Relaxed structures from a DFT study of a Ga vacancy near the interface of pseudomorphic Al0.5Ga0.5N on GaN(0001)

They can include metastable forms and reference structures, such as a clean host or a free molecule. Learned potentials proposed many of the starting structures, and made any amorphous part.

A periodic cell (Al80Ga239N320, charge -2, net moment 1 μB), relaxed in HSE06:
639
Lattice="12.7344 11.0283 0 -12.7344 11.0283 0 0 0 25.6158" pbc="T T T"
N 0.001 1.836 0.729
N -4.777 4.596 0.684
N -1.591 4.596 0.726
N 1.589 4.587 0.682
N 4.779 4.588 0.736
N -6.371 7.352 0.685
N -3.184 7.354 0.728
N -0.008 7.354 0.679
N 3.188 7.354 0.685
N 6.375 7.355 0.693
N -11.141 10.108 0.73
N -7.962 10.107 0.685
N -4.775 10.11 0.729
N -1.597 10.111 0.681
N 1.589 10.115 0.727
N 4.78 10.115 0.687
N 7.965 10.114 0.731
N 11.142 10.107 0.686
N -9.553 12.86 0.685
N -6.365 12.865 0.731
N -3.187 12.866 0.684
N 0.001 12.87 0.727
N 3.181 12.868 0.682
N 6.371 12.871 0.729
N 9.55 12.867 0.685
N -4.776 15.621 0.687
N -1.59 15.626 0.73
N 1.589 15.624 0.684
N 4.777 15.626 0.729
N -3.178 18.382 0.732
N -0.001 18.379 0.686
N 3.185 18.382 0.73
Ga -3.187 3.675 1.331
Ga 0.006 3.681 1.341
Ga 3.177 3.673 1.329
Ga -4.779 6.432 1.332
Ga -1.584 6.438 1.34
Ga 1.596 6.437 1.299
Ga 4.77 6.442 1.32
Ga -9.546 9.193 1.348
Ga -6.372 9.188 1.333
Ga -3.177 9.193 1.343
Ga -0.004 9.187 1.323
Ga 3.188 9.183 1.316
Ga 6.363 9.19 1.331
Ga 9.556 9.194 1.348
Ga -7.964 11.944 1.333
Ga -4.77 11.949 1.347
Ga -1.596 11.944 1.329
Ga 1.597 11.949 1.341
Ga 4.771 11.946 1.33
Ga 11.138 11.945 1.333
Ga -11.138 11.95 1.346
Ga 7.964 11.952 1.346
Ga -6.363 14.707 1.348
Ga -3.189 14.701 1.333
Ga 0.005 14.707 1.345
Ga 3.179 14.701 1.331
Ga 6.373 14.709 1.346
Ga -4.779 17.459 1.335
Ga -1.586 17.464 1.349
Ga 1.587 17.458 1.334
Ga 4.78 17.464 1.347
Ga -0.005 20.216 1.335
N -3.187 3.675 3.296
N 0 3.676 3.302
N 3.181 3.673 3.295
N -4.778 6.433 3.296
N -1.592 6.434 3.301
N 1.59 6.433 3.279
N 4.777 6.435 3.291
N -9.549 9.191 3.306
N -6.37 9.189 3.297
N -3.183 9.192 3.303
N -0.004 9.19 3.291
N 3.186 9.191 3.289
N 6.367 9.191 3.297
N 9.553 9.191 3.307
N -11.141 11.947 3.305
N -7.961 11.945 3.298
N -4.774 11.948 3.305
N -1.594 11.947 3.295
N 4.773 11.949 3.295
N 7.961 11.95 3.305
N 11.14 11.946 3.297
N 1.593 11.951 3.302
N -6.364 14.704 3.307
N -3.185 14.703 3.297
N 0.002 14.707 3.304
N 3.181 14.705 3.296
N 6.368 14.707 3.305
N -4.775 17.459 3.299
N -1.589 17.463 3.307
N 1.59 17.461 3.298
N 4.777 17.463 3.306
N -0.002 20.217 3.298
Ga -0.001 1.839 3.928
Ga -4.775 4.596 3.932
Ga -1.593 4.596 3.926
Ga 1.592 4.6 3.922
Ga 4.773 4.598 3.92
Ga -6.366 7.353 3.934
Ga -3.184 7.352 3.927
Ga 0.004 7.352 3.92
Ga 3.182 7.352 3.913
Ga 6.364 7.352 3.924
Ga -11.144 10.109 3.931
Ga -7.958 10.11 3.934
Ga -4.776 10.108 3.929
Ga -1.59 10.109 3.929
Ga 1.593 10.107 3.917
Ga 4.773 10.109 3.923
Ga 7.957 10.109 3.929
Ga 11.143 10.11 3.934
Ga -9.551 12.868 3.932
Ga -6.368 12.866 3.93
Ga -3.182 12.866 3.933
Ga -0.001 12.865 3.927
Ga 3.184 12.867 3.93
Ga 6.365 12.866 3.928
Ga 9.551 12.868 3.932
Ga -4.774 15.623 3.933
Ga -1.593 15.622 3.93
Ga 1.592 15.624 3.933
Ga 4.774 15.623 3.93
Ga -3.185 18.38 3.931
Ga 0.001 18.381 3.935
Ga 3.182 18.38 3.932
N -0.001 1.837 5.889
N -4.776 4.596 5.892
N -1.594 4.595 5.887
N 1.591 4.596 5.885
N 4.774 4.595 5.884
N -6.368 7.352 5.893
N -3.185 7.352 5.888
N 0 7.352 5.883
N 3.182 7.352 5.879
N 6.367 7.352 5.887
N -11.144 10.108 5.892
N -7.96 10.109 5.894
N -4.777 10.109 5.89
N -1.593 10.11 5.889
N 1.591 10.11 5.882
N 4.774 10.11 5.885
N 7.959 10.11 5.89
N 11.143 10.11 5.893
N -9.551 12.865 5.892
N -6.368 12.865 5.891
N -3.184 12.866 5.892
N -0.002 12.867 5.889
N 3.183 12.868 5.89
N 6.366 12.867 5.889
N 9.551 12.867 5.892
N -4.775 15.623 5.893
N -1.593 15.623 5.891
N 1.591 15.624 5.893
N 4.774 15.624 5.891
N -3.184 18.38 5.892
N 0 18.38 5.894
N 3.182 18.38 5.893
Ga -3.184 3.677 6.523
Ga -0.001 3.677 6.519
Ga 3.183 3.678 6.518
Ga -4.775 6.434 6.524
Ga -1.592 6.434 6.519
Ga 1.592 6.434 6.515
Ga 4.773 6.434 6.516
Ga -9.552 9.19 6.526
Ga -6.367 9.19 6.526
Ga -3.184 9.19 6.522
Ga 0.001 9.19 6.516
Ga 3.182 9.189 6.515
Ga 6.365 9.19 6.519
Ga 9.549 9.19 6.524
Ga -11.144 11.948 6.524
Ga -7.96 11.948 6.524
Ga -4.777 11.947 6.524
Ga -1.592 11.947 6.523
Ga 1.591 11.946 6.519
Ga 4.775 11.947 6.52
Ga 7.958 11.948 6.523
Ga 11.142 11.948 6.524
Ga -6.37 14.705 6.521
Ga -3.184 14.704 6.525
Ga -0.001 14.703 6.525
Ga 3.183 14.704 6.524
Ga 6.366 14.704 6.524
Ga -4.777 17.462 6.522
Ga -1.593 17.461 6.526
Ga 1.591 17.461 6.527
Ga 4.774 17.461 6.526
Ga -0.001 20.219 6.526
N -3.185 3.676 8.48
N -0.002 3.676 8.479
N 3.182 3.676 8.476
N -4.777 6.433 8.481
N -1.594 6.433 8.478
N 1.59 6.433 8.472
N 4.774 6.433 8.476
N -9.553 9.19 8.486
N -6.369 9.19 8.483
N -3.186 9.19 8.482
N -0.002 9.191 8.474
N 3.182 9.19 8.475
N 6.366 9.19 8.476
N 9.55 9.19 8.483
N -11.145 11.946 8.483
N -7.96 11.947 8.481
N -4.777 11.947 8.484
N -1.593 11.948 8.479
N 1.59 11.947 8.479
N 4.774 11.948 8.477
N 7.958 11.948 8.482
N 11.141 11.947 8.481
N -6.369 14.704 8.482
N -3.184 14.704 8.482
N -0.002 14.704 8.484
N 3.182 14.705 8.481
N 6.365 14.705 8.484
N -4.776 17.461 8.479
N -1.593 17.461 8.485
N 1.591 17.461 8.484
N 4.774 17.461 8.486
N -0.001 20.218 8.483
Ga -0.003 1.839 9.118
Ga -4.775 4.596 9.117
Ga -1.594 4.595 9.116
Ga 1.591 4.597 9.111
Ga 4.772 4.596 9.115
Ga -6.367 7.352 9.118
Ga -3.185 7.351 9.117
Ga 0 7.353 9.11
Ga 3.18 7.352 9.112
Ga 6.365 7.353 9.112
Ga -11.145 10.109 9.12
Ga -7.959 10.11 9.118
Ga -4.777 10.108 9.12
Ga -1.591 10.109 9.113
Ga 1.589 10.108 9.113
Ga 4.774 10.109 9.111
Ga 7.956 10.109 9.116
Ga 11.142 10.11 9.117
Ga -9.551 12.868 9.114
Ga -6.37 12.866 9.118
Ga -3.183 12.866 9.117
Ga -0.002 12.864 9.118
Ga 3.183 12.866 9.114
Ga 6.364 12.865 9.118
Ga 9.55 12.868 9.117
Ga -4.776 15.624 9.115
Ga -1.594 15.622 9.121
Ga 1.592 15.623 9.118
Ga 4.773 15.622 9.121
Ga -3.187 18.38 9.119
Ga -0.001 18.381 9.119
Ga 3.181 18.379 9.122
N -0.005 1.836 11.075
N -4.775 4.596 11.072
N -1.597 4.594 11.072
N 1.591 4.596 11.063
N 4.771 4.594 11.072
N -6.367 7.353 11.073
N -3.188 7.351 11.075
N -0.001 7.353 11.062
N 3.179 7.351 11.066
N 6.367 7.353 11.066
N -11.147 10.107 11.079
N -7.959 10.11 11.073
N -4.78 10.108 11.078
N -1.593 10.111 11.066
N 1.587 10.108 11.068
N 4.775 10.111 11.064
N 7.956 10.109 11.073
N 11.143 10.11 11.073
N -9.551 12.866 11.068
N -6.372 12.864 11.076
N -3.184 12.867 11.072
N -0.005 12.865 11.075
N 3.184 12.868 11.067
N 6.363 12.865 11.075
N 9.551 12.868 11.072
N -4.775 15.624 11.069
N -1.596 15.621 11.079
N 1.592 15.623 11.074
N 4.771 15.621 11.079
N -3.188 18.379 11.077
N 0 18.381 11.074
N 3.179 18.378 11.08
Ga -3.186 3.676 11.72
Ga 0 3.679 11.705
Ga 3.177 3.676 11.713
Ga -4.778 6.432 11.72
Ga -1.59 6.435 11.706
Ga 1.587 6.433 11.715
Ga 4.771 6.436 11.706
Ga -9.551 9.191 11.709
Ga -6.371 9.188 11.72
Ga -3.182 9.191 11.707
Ga -0.004 9.188 11.714
Ga 3.182 9.19 11.704
Ga 6.362 9.19 11.711
Ga 9.549 9.192 11.708
Ga -11.143 11.95 11.707
Ga -7.964 11.947 11.719
Ga -4.776 11.948 11.709
Ga -1.595 11.944 11.719
Ga 1.592 11.946 11.706
Ga 4.77 11.945 11.716
Ga 7.959 11.949 11.708
Ga 11.138 11.947 11.72
Ga -6.368 14.706 11.705
Ga -3.189 14.702 11.72
Ga 0 14.703 11.71
Ga 3.18 14.699 11.721
Ga 6.368 14.704 11.71
Ga -4.781 17.46 11.716
Ga -1.593 17.462 11.709
Ga 1.587 17.458 11.721
Ga 4.776 17.461 11.71
Ga -0.005 20.217 11.72
N 3.212 9.208 13.646
N -3.214 3.66 13.683
N 0.027 3.694 13.652
N 3.15 3.656 13.671
N -4.807 6.416 13.683
N 1.558 6.416 13.669
N -1.564 6.45 13.652
N 4.801 6.453 13.654
N -9.522 9.207 13.661
N -6.4 9.172 13.684
N -3.155 9.208 13.657
N -0.036 9.174 13.668
N 6.339 9.174 13.669
N 9.58 9.208 13.659
N -7.992 11.929 13.683
N -1.624 11.93 13.682
N 4.743 11.932 13.675
N 11.11 11.929 13.683
N -11.114 11.964 13.658
N -4.747 11.965 13.66
N 1.621 11.967 13.652
N 7.988 11.966 13.659
N -6.338 14.721 13.655
N -3.217 14.687 13.685
N 0.028 14.721 13.661
N 3.152 14.685 13.685
N 6.397 14.722 13.661
N -4.806 17.443 13.678
N 1.56 17.442 13.686
N -1.564 17.479 13.661
N 4.804 17.478 13.662
N -0.032 20.2 13.684
Ga 0.001 1.844 14.285
Al -4.777 4.594 14.271
Ga -1.586 4.601 14.288
Al 1.588 4.598 14.271
Ga 4.771 4.596 14.273
Al -6.369 7.35 14.27
Ga -3.178 7.353 14.286
Al -0.001 7.353 14.271
Ga 3.173 7.359 14.295
Al 6.363 7.356 14.258
Ga -11.143 10.112 14.283
Al -7.962 10.109 14.27
Ga -4.772 10.11 14.284
Al -1.591 10.106 14.271
Ga 1.591 10.107 14.284
Al 4.771 10.106 14.264
Ga 7.956 10.111 14.284
Al 11.138 10.109 14.27
Al -9.556 12.868 14.269
Ga -6.367 12.87 14.283
Al -3.186 12.865 14.271
Ga 0.004 12.863 14.287
Al 3.18 12.859 14.274
Ga 6.365 12.865 14.288
Al 9.548 12.867 14.271
Al -4.782 15.624 14.27
Ga -1.592 15.623 14.284
Al 1.589 15.619 14.272
Ga 4.777 15.621 14.286
Ga -3.185 18.382 14.283
Al -0.004 18.379 14.27
Ga 3.185 18.381 14.284
N 1.56 4.564 16.144
N -0.042 7.342 16.144
N 6.337 7.34 16.145
N 4.757 10.093 16.138
N 0.027 1.851 16.235
N -4.808 4.578 16.163
N -1.561 4.614 16.24
N 4.797 4.608 16.22
N -6.403 7.333 16.163
N -3.159 7.371 16.236
N 3.205 7.372 16.234
N -11.116 10.123 16.238
N -7.994 10.089 16.164
N -4.751 10.127 16.239
N -1.631 10.094 16.16
N 1.607 10.127 16.215
N 7.99 10.129 16.237
N 11.109 10.088 16.163
N -9.585 12.843 16.161
N 3.15 12.842 16.166
N 9.519 12.85 16.163
N -6.343 12.884 16.238
N -3.221 12.85 16.164
N 0.026 12.883 16.238
N 6.396 12.885 16.238
N -4.815 15.608 16.165
N -1.567 15.64 16.239
N 1.557 15.602 16.165
N 4.802 15.639 16.24
N -3.157 18.397 16.238
N -0.034 18.36 16.164
N 3.21 18.395 16.239
Ga -3.187 3.676 16.815
Al 0.014 3.686 16.817
Ga 3.161 3.679 16.809
Ga -4.782 6.43 16.812
Al -1.574 6.445 16.818
Al 4.76 6.448 16.758
Al -9.548 9.192 16.805
Ga -6.378 9.185 16.811
Al -3.176 9.195 16.807
Ga -0.003 9.178 16.817
Ga 6.346 9.19 16.812
Al 9.552 9.195 16.806
Ga -7.974 11.944 16.811
Ga -1.601 11.939 16.813
Al 1.598 11.933 16.824
Ga 4.763 11.923 16.829
Ga 11.133 11.944 16.812
Al -11.141 11.951 16.806
Al -4.773 11.952 16.806
Al 7.963 11.954 16.807
Al -6.375 14.713 16.808
Ga -3.2 14.701 16.812
Al 0.002 14.702 16.809
Ga 3.173 14.687 16.814
Al 6.374 14.706 16.808
Ga -4.797 17.464 16.812
Al -1.591 17.464 16.806
Ga 1.58 17.452 16.811
Al 4.779 17.462 16.806
Ga -0.013 20.212 16.81
Ga 1.58 6.433 16.887
Al 3.189 9.199 16.857
N 5.037 6.324 18.618
N 3.24 9.408 18.64
N 0.01 3.641 18.704
N 1.376 6.297 18.724
N -1.608 6.461 18.704
N -9.519 9.206 18.699
N -3.158 9.218 18.7
N 9.585 9.209 18.7
N -11.112 11.953 18.699
N -4.747 11.968 18.699
N 1.603 11.993 18.707
N 8 11.975 18.7
N -6.339 14.717 18.701
N 0.024 14.734 18.701
N 6.407 14.741 18.699
N -1.558 17.483 18.699
N 4.803 17.483 18.699
N 3.142 3.641 18.764
N -3.218 3.659 18.77
N -4.822 6.421 18.769
N -6.404 9.173 18.769
N -0.042 9.174 18.765
N 6.348 9.188 18.769
N -7.995 11.925 18.769
N -1.633 11.934 18.769
N 11.102 11.913 18.769
N 4.776 11.972 18.779
N -3.223 14.69 18.77
N 3.15 14.691 18.771
N -4.796 17.45 18.771
N 1.558 17.443 18.769
N -0.033 20.196 18.769
Ga -0.002 1.827 19.343
Al -4.777 4.6 19.337
Ga -1.57 4.611 19.329
Al 1.56 4.61 19.329
Al -6.379 7.35 19.337
Al 0.015 7.327 19.325
Ga -3.186 7.362 19.341
Ga -11.136 10.11 19.339
Al -7.968 10.105 19.338
Ga -4.767 10.115 19.338
Al -1.587 10.102 19.336
Ga 1.645 10.067 19.328
Al 4.741 10.11 19.336
Ga 7.965 10.125 19.34
Al 11.132 10.101 19.338
Al 3.175 12.85 19.332
Al -9.566 12.86 19.338
Ga -6.364 12.869 19.339
Al -3.193 12.864 19.337
Ga 0.008 12.869 19.338
Ga 6.383 12.887 19.342
Al 9.548 12.867 19.337
Al -4.793 15.625 19.34
Ga -1.589 15.629 19.338
Al 1.583 15.616 19.336
Ga 4.783 15.625 19.337
Ga -3.171 18.389 19.341
Al -0.007 18.375 19.337
Ga 3.189 18.383 19.338
Ga 4.747 4.57 19.369
Al 6.39 7.393 19.371
N -4.81 4.58 21.232
N 1.551 4.554 21.232
N -6.407 7.334 21.232
N -0.048 7.334 21.23
N 6.345 7.338 21.247
N -7.996 10.087 21.231
N -1.632 10.092 21.231
N 4.754 10.104 21.24
N 11.108 10.085 21.233
N -9.588 12.839 21.233
N -3.223 12.848 21.232
N 3.149 12.849 21.232
N 9.518 12.847 21.232
N -4.813 15.604 21.234
N 1.555 15.605 21.231
N -0.035 18.359 21.231
N 0.027 1.843 21.307
N -1.563 4.612 21.299
N 4.806 4.601 21.311
N -3.162 7.374 21.305
N -11.113 10.122 21.302
N -4.749 10.128 21.301
N 1.618 10.131 21.304
N 7.995 10.131 21.305
N -6.338 12.88 21.302
N 0.024 12.89 21.304
N 6.406 12.894 21.307
N -1.565 15.643 21.302
N 4.805 15.643 21.301
N -3.15 18.399 21.303
N 3.212 18.397 21.301
N 3.234 7.363 21.534
Ga 1.625 6.449 21.796
Al 3.192 9.156 21.838
Ga -3.189 3.675 21.861
Al 0.008 3.681 21.863
Ga 3.161 3.679 21.868
Ga -4.784 6.431 21.866
Al -1.578 6.441 21.86
Al 4.755 6.45 21.876
Al -9.546 9.192 21.868
Ga -6.378 9.185 21.866
Al -3.175 9.195 21.866
Ga 0.004 9.177 21.852
Ga 6.346 9.192 21.872
Al 9.553 9.194 21.87
Al -11.139 11.949 21.869
Ga -7.973 11.943 21.866
Al -4.771 11.95 21.868
Ga -1.6 11.938 21.862
Al 1.596 11.939 21.858
Ga 4.767 11.939 21.862
Ga 11.131 11.94 21.868
Al 7.965 11.954 21.869
Al -6.367 14.707 21.872
Ga -3.197 14.699 21.866
Al 0.003 14.706 21.867
Ga 3.173 14.693 21.862
Al 6.375 14.711 21.868
Ga -4.788 17.458 21.873
Al -1.588 17.465 21.869
Ga 1.581 17.453 21.866
Al 4.779 17.464 21.868
Ga -0.012 20.212 21.867
N -3.22 3.657 23.826
N 0.029 3.687 23.765
N 3.151 3.651 23.832
N -4.813 6.416 23.829
N 1.531 6.396 23.829
N 4.856 6.428 23.796
N -1.567 6.452 23.763
N -9.516 9.21 23.766
N -6.402 9.171 23.828
N -3.151 9.212 23.765
N -0.036 9.173 23.825
N 6.338 9.173 23.837
N 9.588 9.21 23.768
N 3.222 9.253 23.779
N -7.993 11.925 23.828
N -1.627 11.93 23.827
N 4.748 11.942 23.83
N 11.107 11.924 23.83
N -11.107 11.964 23.767
N -4.739 11.965 23.765
N 1.623 11.979 23.762
N 7.996 11.97 23.767
N -6.324 14.715 23.769
N -3.216 14.684 23.828
N 0.034 14.73 23.765
N 3.15 14.69 23.826
N 6.403 14.731 23.766
N -4.795 17.44 23.834
N 1.559 17.444 23.828
N -1.553 17.483 23.766
N 4.809 17.484 23.765
N -0.033 20.198 23.829
Ga 3.188 7.356 24.275
Ga 0.004 1.841 24.388
Al -4.777 4.596 24.397
Ga -1.585 4.601 24.383
Al 1.584 4.601 24.387
Ga 4.785 4.595 24.393
Al 0.002 7.345 24.383
Al 6.371 7.348 24.406
Al -6.371 7.351 24.398
Ga -3.177 7.355 24.385
Ga -11.137 10.113 24.39
Al -7.963 10.108 24.399
Ga -4.768 10.111 24.389
Al -1.59 10.105 24.392
Ga 1.601 10.114 24.377
Al 4.769 10.115 24.396
Ga 7.963 10.113 24.39
Al 11.138 10.107 24.4
Al -9.555 12.867 24.398
Ga -6.361 12.867 24.39
Al -3.186 12.863 24.397
Ga 0.006 12.869 24.384
Al 3.18 12.865 24.393
Ga 6.373 12.873 24.387
Al 9.547 12.866 24.398
Al -4.778 15.62 24.4
Ga -1.587 15.627 24.389
Al 1.588 15.621 24.397
Ga 4.78 15.627 24.388
Ga -3.175 18.384 24.392
Al -0.002 18.378 24.4
Ga 3.189 18.383 24.39
